La2AgGa3 (P3m1)

This crystal was built from La2AgIn3 (P3m1; itself a constructed crystal) by replacing In by Ga.

The geometry is from PBEsol (420 eV cutoff) under symmetry constraints. Values from the hybrid HSE06, the hybrid HISS+SOC and the machine-learned potential PET-OMAD-S follow a separate relaxation.

Computing times, on virtual CPUs of a shared AMD EPYC server
Method | k-points | One run
PBEsol | 8×8×5 | 40 s on 1 CPU
r2SCAN | 8×8×5 | 49 s on 1 CPU
HSE06 | 7×7×4 | 57 s on 4 CPUs
HISS+SOC | 7×7×4 | 4.3 min on 12 CPUs
PET-OMAD-S | n/a | under 1 s on 1 CPU
One run is the wall time to compute the 6-atom cell from scratch, at fixed geometry with those k-points, plus any analysis of its bands, orbitals and charges, which differs between methods.

HSE06 tends to make a metal's bands too wide and its moments too large, so a GGA is often nearer to measurement. HISS+SOC tends to make a metal's bands too wide and its moments too large, so a GGA is often nearer to measurement. HISS is a doubly range-separated hybrid on PBE, with exact exchange only at middle range. The density of states is a broadened average over interpolated bands, and can be 20% or more from the value at the Fermi level itself.

The crystal is trigonal (P3m1). Its primitive cell in fractional coordinates:
a, b, c = 4.571, 4.571, 7.643 Å; α, β, γ = 90°, 90°, 120°
Ag 0.3333 0.6667 0.2121
Ga 0.3333 0.6667 0.7746
Ga 0.6667 0.3333 0.2591
Ga 0.6667 0.3333 0.6876
La 0 0 0.9926
La 0 0 0.4738

At 0 K, PBEsol finds no imaginary vibration in a supercell of 108 atoms.

Property | PBEsol | HSE06 | HISS+SOC | PET-OMAD-S
Formation energy (eV/atom) | −0.583 | −0.655 | n/a | −0.598
Volume per atom (Å³) | 23.04 | 24.08 | 23.99 | 22.76
Bulk modulus (GPa) | 68 | n/a | n/a | 62
Density of states at E_F (states/eV per atom) | 0.30 | 0.16 | 0.16 | n/a
Shear modulus (GPa) | 37 | n/a | n/a | 29
Debye temperature from elasticity (K) | 264 | n/a | n/a | 235
Highest phonon at Γ (cm⁻¹) | 187 | n/a | n/a | 174

It has no band gap in PBEsol, and the states at the Fermi level are mainly La d and Ga p. It has none in HSE06 or HISS+SOC either.